Relaxed structures: La6AgAuO12

Biaxial strain was applied to La6AgAuO12 in the (001) plane. Positive strain is tensile. Indices refer to the conventional cell of the ordered crystal (C2/m). The atoms and the rest of the lattice relaxed, so that the only stress is the imposed one.

La6AgAuO12 (C2/m), relaxed in HSE06 (VASP):
{"group": "C2/m", "cell": {"a": 7.916, "b": 11.47, "c": 7.18, "beta": 108.77}, "sites": [["Ag", "2d", 0, 0.5, 0.5], ["Au", "2c", 0, 0, 0.5], ["La", "4i", 0.2486, 0.5, 0.9972], ["La", "8j", 0.08, 0.2494, 0.2716], ["O", "4g", 0, 0.127, 0], ["O", "4g", 0, 0.3724, 0], ["O", "8j", 0.1491, 0.3764, 0.6699], ["O", "8j", 0.1517, 0.1243, 0.6667]]}

La6AgAuO12 (C2/m), relaxed in PBEsol (VASP):
{"group": "C2/m", "cell": {"a": 7.902, "b": 11.407, "c": 7.065, "beta": 108.58}, "sites": [["Ag", "2d", 0, 0.5, 0.5], ["Au", "2c", 0, 0, 0.5], ["La", "4i", 0.2488, 0.5, 0.9977], ["La", "8j", 0.0804, 0.2494, 0.2746], ["O", "4g", 0, 0.1263, 0], ["O", "4g", 0, 0.3732, 0], ["O", "8j", 0.152, 0.3752, 0.6685], ["O", "8j", 0.1545, 0.1252, 0.6658]]}

La6AgAuO12 (C2/m), -1.5% biaxial strain in the (001) plane, relaxed in HSE06 (VASP):
{"group": "C2/m", "cell": {"a": 7.797, "b": 11.297, "c": 7.286, "beta": 108.39}, "sites": [["Ag", "2d", 0, 0.5, 0.5], ["Au", "2c", 0, 0, 0.5], ["La", "4i", 0.2483, 0.5, 0.997], ["La", "8j", 0.0809, 0.2492, 0.2701], ["O", "4g", 0, 0.1273, 0], ["O", "4g", 0, 0.372, 0], ["O", "8j", 0.1493, 0.3769, 0.6708], ["O", "8j", 0.1523, 0.1237, 0.6681]]}

La6AgAuO12 (C2/m), -1.5% biaxial strain in the (001) plane, relaxed in PBEsol (VASP):
{"group": "C2/m", "cell": {"a": 7.783, "b": 11.236, "c": 7.164, "beta": 108.11}, "sites": [["Ag", "2d", 0, 0.5, 0.5], ["Au", "2c", 0, 0, 0.5], ["La", "4i", 0.2486, 0.5, 0.9975], ["La", "8j", 0.0807, 0.2492, 0.2732], ["O", "4g", 0, 0.1267, 0], ["O", "4g", 0, 0.3725, 0], ["O", "8j", 0.1526, 0.3759, 0.6696], ["O", "8j", 0.1557, 0.1244, 0.6672]]}

La6AgAuO12 (C2/m), -1.5% biaxial strain in the (001) plane, relaxed in r2SCAN (VASP):
{"group": "C2/m", "cell": {"a": 7.841, "b": 11.328, "c": 7.234, "beta": 108.11}, "sites": [["Ag", "2c", 0, 0, 0.5], ["Au", "2d", 0, 0.5, 0.5], ["La", "4i", 0.2486, 0, 0.9975], ["La", "8j", 0.0803, 0.2508, 0.2726], ["O", "4g", 0, 0.1277, 0], ["O", "4g", 0, 0.3731, 0], ["O", "8j", 0.1518, 0.124, 0.6693], ["O", "8j", 0.1549, 0.3757, 0.6667]]}

La6AgAuO12 (C2/m), -3% biaxial strain in the (001) plane, relaxed in HSE06 (VASP):
{"group": "C2/m", "cell": {"a": 7.679, "b": 11.125, "c": 7.41, "beta": 108.05}, "sites": [["Ag", "2d", 0, 0.5, 0.5], ["Au", "2c", 0, 0, 0.5], ["La", "4i", 0.248, 0.5, 0.9965], ["La", "8j", 0.0815, 0.2489, 0.2682], ["O", "4g", 0, 0.1277, 0], ["O", "4g", 0, 0.3712, 0], ["O", "8j", 0.1492, 0.3776, 0.6722], ["O", "8j", 0.1528, 0.123, 0.6697]]}

La6AgAuO12 (C2/m), -3% biaxial strain in the (001) plane, relaxed in PBEsol (VASP):
{"group": "C2/m", "cell": {"a": 7.665, "b": 11.065, "c": 7.278, "beta": 107.66}, "sites": [["Ag", "2c", 0, 0, 0.5], ["Au", "2d", 0, 0.5, 0.5], ["La", "4i", 0.2483, 0, 0.9973], ["La", "8j", 0.0807, 0.251, 0.2715], ["O", "4g", 0, 0.1283, 0], ["O", "4g", 0, 0.3727, 0], ["O", "8j", 0.1531, 0.1233, 0.6708], ["O", "8j", 0.1568, 0.3766, 0.6689]]}

La6AgAuO12 (C2/m), -3% biaxial strain in the (001) plane, relaxed in r2SCAN (VASP):
{"group": "C2/m", "cell": {"a": 7.721, "b": 11.155, "c": 7.344, "beta": 107.67}, "sites": [["Ag", "2d", 0, 0.5, 0.5], ["Au", "2c", 0, 0, 0.5], ["La", "4i", 0.2484, 0.5, 0.9974], ["La", "8j", 0.0806, 0.2491, 0.2711], ["O", "4g", 0, 0.1274, 0], ["O", "4g", 0, 0.3716, 0], ["O", "8j", 0.1521, 0.3768, 0.6702], ["O", "8j", 0.1557, 0.1234, 0.6682]]}

La6AgAuO12 (C2/m), -4.5% biaxial strain in the (001) plane, relaxed in HSE06 (VASP):
{"group": "C2/m", "cell": {"a": 7.56, "b": 10.953, "c": 7.556, "beta": 107.74}, "sites": [["Ag", "2d", 0, 0.5, 0.5], ["Au", "2c", 0, 0, 0.5], ["La", "4i", 0.2476, 0.5, 0.996], ["La", "8j", 0.0824, 0.2487, 0.266], ["O", "4g", 0, 0.1283, 0], ["O", "4g", 0, 0.3703, 0], ["O", "8j", 0.1485, 0.3784, 0.6735], ["O", "8j", 0.1527, 0.122, 0.6715]]}

La6AgAuO12 (C2/m), -4.5% biaxial strain in the (001) plane, relaxed in PBEsol (VASP):
{"group": "C2/m", "cell": {"a": 7.546, "b": 10.894, "c": 7.414, "beta": 107.23}, "sites": [["Ag", "2d", 0, 0.5, 0.5], ["Au", "2c", 0, 0, 0.5], ["La", "4i", 0.2481, 0.5, 0.997], ["La", "8j", 0.0807, 0.2487, 0.2693], ["O", "4g", 0, 0.128, 0], ["O", "4g", 0, 0.3707, 0], ["O", "8j", 0.1534, 0.3777, 0.6723], ["O", "8j", 0.1576, 0.1222, 0.6708]]}

La6AgAuO12 (C2/m), -4.5% biaxial strain in the (001) plane, relaxed in r2SCAN (VASP):
{"group": "C2/m", "cell": {"a": 7.601, "b": 10.983, "c": 7.474, "beta": 107.24}, "sites": [["Ag", "2d", 0, 0.5, 0.5], ["Au", "2c", 0, 0, 0.5], ["La", "4i", 0.2481, 0.5, 0.9973], ["La", "8j", 0.0806, 0.2487, 0.2691], ["O", "4g", 0, 0.128, 0], ["O", "4g", 0, 0.3707, 0], ["O", "8j", 0.1522, 0.3777, 0.6714], ["O", "8j", 0.1565, 0.1223, 0.6697]]}

La6AgAuO12 (C2/m), -4.5% biaxial strain in the (001) plane, other dimensions held, relaxed in HSE06 (VASP):
{"group": "C2/m", "cell": {"a": 7.56, "b": 10.953, "c": 7.151, "beta": 108.01}, "sites": [["Ag", "2c", 0, 0, 0.5], ["Au", "2d", 0, 0.5, 0.5], ["La", "4i", 0.2484, 0, 0.9975], ["La", "8j", 0.0787, 0.2511, 0.2737], ["O", "4g", 0, 0.1286, 0], ["O", "4g", 0, 0.3726, 0], ["O", "8j", 0.1558, 0.1228, 0.6688], ["O", "8j", 0.1598, 0.377, 0.6678]]}

La6AgAuO12 (C2/m), -4.5% biaxial strain in the (001) plane, other dimensions held, relaxed in PBEsol (VASP):
{"group": "C2/m", "cell": {"a": 7.546, "b": 10.894, "c": 7.033, "beta": 107.79}, "sites": [["Ag", "2d", 0, 0.5, 0.5], ["Au", "2c", 0, 0, 0.5], ["La", "4i", 0.2486, 0.5, 0.9979], ["La", "8j", 0.0775, 0.249, 0.2765], ["O", "4g", 0, 0.127, 0], ["O", "4g", 0, 0.3719, 0], ["O", "8j", 0.1596, 0.3765, 0.6681], ["O", "8j", 0.1635, 0.1233, 0.6676]]}

La6AgAuO12 (C2/m), -4.5% biaxial strain in the (001) plane, other dimensions held, relaxed in r2SCAN (VASP):
{"group": "C2/m", "cell": {"a": 7.602, "b": 10.983, "c": 7.103, "beta": 107.78}, "sites": [["Ag", "2d", 0, 0.5, 0.5], ["Au", "2c", 0, 0, 0.5], ["La", "4i", 0.2486, 0.5, 0.9979], ["La", "8j", 0.0777, 0.2489, 0.2757], ["O", "4g", 0, 0.1271, 0], ["O", "4g", 0, 0.3718, 0], ["O", "8j", 0.1582, 0.3766, 0.6677], ["O", "8j", 0.1621, 0.1233, 0.6669]]}
